Relaxed structures from a DFT study of Cu on B's site in BN (F-43m)

They can include metastable forms, forms that only their symmetry keeps from distorting, and reference structures, such as a clean host or a free molecule. Many lattices were held, and may come from another functional. Learned potentials proposed many of the starting structures, and made any amorphous part.

A supercell with the defect (107 B, 1 Cu and 108 N atoms, charge -2), relaxed in r2SCAN:
216
Lattice="0 10.8294 0 -10.8294 0 0 0 0 10.8294" pbc="T T T"
B -7.221 0.003 -0.001
B -3.61 0 0
B -9.021 1.804 -0.001
B -5.408 1.811 0.007
B -7.214 3.617 0.007
B -9.025 5.415 0
B -0.006 7.213 0.007
B -9.028 9.026 -0.001
B -1.812 9.018 0.007
B -10.828 10.826 -0.001
N -2.553 4.358 0.748
N -4.667 6.472 0.748
N -9.918 0.893 0.901
N -6.321 0.899 0.902
N -2.704 0.898 0.9
N -8.125 2.703 0.902
N -4.509 2.7 0.906
N -0.863 2.668 0.895
N -9.923 4.509 0.9
N -6.325 4.515 0.906
N -8.126 6.32 0.899
N -0.896 6.314 0.906
N -9.925 8.126 0.902
N -2.711 8.129 0.906
N -6.357 8.161 0.895
N -8.131 9.936 0.901
N -4.515 9.931 0.9
N -0.899 9.929 0.902
B -9.025 0 1.805
B -5.415 0 1.805
B -1.805 0 1.805
B -10.819 1.794 1.798
B -7.231 1.794 1.812
B -3.61 1.811 1.805
B -9.025 3.609 1.805
B -5.424 3.601 1.841
B -1.796 3.601 1.769
B -7.214 5.415 1.805
Cu -3.611 5.414 1.806
B -0.006 5.415 1.805
B -9.025 7.22 1.805
B -5.424 7.229 1.769
B -1.796 7.228 1.841
B -10.819 9.035 1.812
B -7.23 9.035 1.798
B -3.61 9.018 1.805
N -8.131 0.893 2.71
N -4.515 0.898 2.711
N -0.899 0.899 2.708
N -9.924 2.703 2.708
N -6.357 2.668 2.715
N -2.71 2.7 2.704
N -8.126 4.509 2.711
N -0.896 4.515 2.705
N -9.923 6.32 2.711
N -6.324 6.314 2.704
N -8.125 8.126 2.708
N -4.509 8.129 2.705
N -0.863 8.161 2.715
N -9.918 9.936 2.71
N -6.321 9.93 2.708
N -2.704 9.931 2.711
N -4.667 4.357 2.862
N -2.553 6.471 2.862
B -10.828 0.003 3.611
B -3.61 0 3.61
B -9.028 1.804 3.611
B -5.423 1.796 3.619
B -1.812 1.811 3.603
B -7.229 3.601 3.619
B -3.646 3.601 3.618
B -0.006 3.617 3.603
B -9.025 5.415 3.61
B -5.423 5.379 3.618
B -1.796 5.451 3.619
B -10.82 7.228 3.619
B -7.214 7.213 3.603
B -3.574 7.229 3.619
B -9.021 9.026 3.611
B -5.408 9.018 3.603
B -1.796 9.034 3.618
B -7.221 10.826 3.611
N -9.928 0.903 4.515
N -6.325 0.893 4.52
N -2.707 0.9 4.516
N -8.132 2.7 4.52
N -0.904 2.709 4.511
N -9.924 4.511 4.516
N -2.71 4.515 4.519
N -8.125 6.318 4.516
N -4.509 6.314 4.519
N -9.918 8.129 4.52
N -6.316 8.12 4.511
N -8.122 9.926 4.515
N -4.513 9.93 4.516
N -0.895 9.936 4.52
N -4.52 2.668 4.552
N -6.357 4.505 4.552
N -0.863 6.324 4.552
N -2.7 8.161 4.552
B -9.024 0 5.415
B -1.804 0.003 5.416
B -7.223 1.802 5.418
B -3.617 1.794 5.426
B -0.003 1.808 5.412
B -9.028 3.609 5.416
B -5.423 3.602 5.423
B -1.812 3.617 5.409
B -10.819 5.422 5.426
B -7.23 5.408 5.425
B -3.61 5.415 5.409
B -9.021 7.221 5.416
B -5.408 7.213 5.409
B -1.796 7.228 5.424
B -10.826 9.028 5.418
B -7.217 9.022 5.412
B -3.603 9.035 5.426
B -5.416 10.826 5.416
N -8.124 0.9 6.32
N -4.514 0.893 6.326
N -0.9 0.903 6.317
N -9.928 2.705 6.317
N -6.325 2.7 6.326
N -2.707 2.703 6.32
N -8.131 4.51 6.326
N -4.515 4.509 6.321
N -0.899 4.511 6.32
N -9.918 6.319 6.326
N -6.321 6.318 6.32
N -2.704 6.32 6.321
N -8.122 8.124 6.317
N -4.513 8.126 6.32
N -0.895 8.129 6.327
N -9.925 9.929 6.32
N -6.32 9.926 6.317
N -2.705 9.936 6.326
B -7.22 0 7.22
B -3.61 0 7.22
B 0 0 7.22
B -9.024 1.805 7.22
B -5.416 1.804 7.223
B -1.804 1.804 7.216
B -10.828 3.609 7.216
B -7.221 3.609 7.223
B -3.61 3.609 7.22
B -9.025 5.415 7.22
B -5.415 5.415 7.22
B -1.805 5.415 7.22
B -10.828 7.221 7.223
B -7.221 7.221 7.216
B -3.61 7.22 7.22
B -9.025 9.025 7.22
B -5.416 9.026 7.216
B -1.804 9.026 7.223
N -9.925 0.9 8.12
N -6.32 0.903 8.123
N -2.705 0.893 8.113
N -8.122 2.705 8.123
N -4.513 2.703 8.119
N -0.895 2.7 8.113
N -9.918 4.51 8.113
N -6.321 4.511 8.119
N -2.704 4.509 8.118
N -8.131 6.319 8.113
N -4.516 6.32 8.118
N -0.899 6.318 8.119
N -9.928 8.124 8.123
N -6.325 8.129 8.113
N -2.707 8.126 8.119
N -8.124 9.929 8.12
N -4.514 9.936 8.113
N -0.9 9.926 8.123
B -9.025 0 9.024
B -5.416 0.003 9.023
B -10.826 1.802 9.022
B -7.217 1.808 9.027
B -3.603 1.794 9.014
B -9.021 3.609 9.023
B -5.408 3.617 9.03
B -1.796 3.601 9.016
B -10.819 5.407 9.014
B -7.23 5.422 9.014
B -3.61 5.415 9.031
B -9.028 7.221 9.023
B -5.424 7.228 9.015
B -1.812 7.213 9.03
B -7.223 9.028 9.022
B -3.617 9.035 9.014
B -0.003 9.021 9.028
B -1.804 10.826 9.023
N -8.122 0.903 9.925
N -4.513 0.899 9.923
N -0.895 0.893 9.92
N -9.918 2.7 9.92
N -6.316 2.708 9.929
N -2.7 2.668 9.888
N -8.125 4.511 9.923
N -4.51 4.515 9.92
N -0.863 4.505 9.888
N -9.925 6.318 9.923
N -6.357 6.324 9.888
N -2.711 6.314 9.92
N -8.132 8.129 9.92
N -0.904 8.12 9.929
N -4.52 8.161 9.888
N -9.928 9.926 9.925
N -6.325 9.936 9.92
N -2.707 9.929 9.923
B -1.796 1.796 10.821
B -10.82 3.601 10.821
B -3.574 3.601 10.82
B -1.797 5.379 10.821
B -5.424 5.451 10.82
B -7.229 7.228 10.821
B -3.646 7.228 10.821
B -5.423 9.033 10.821
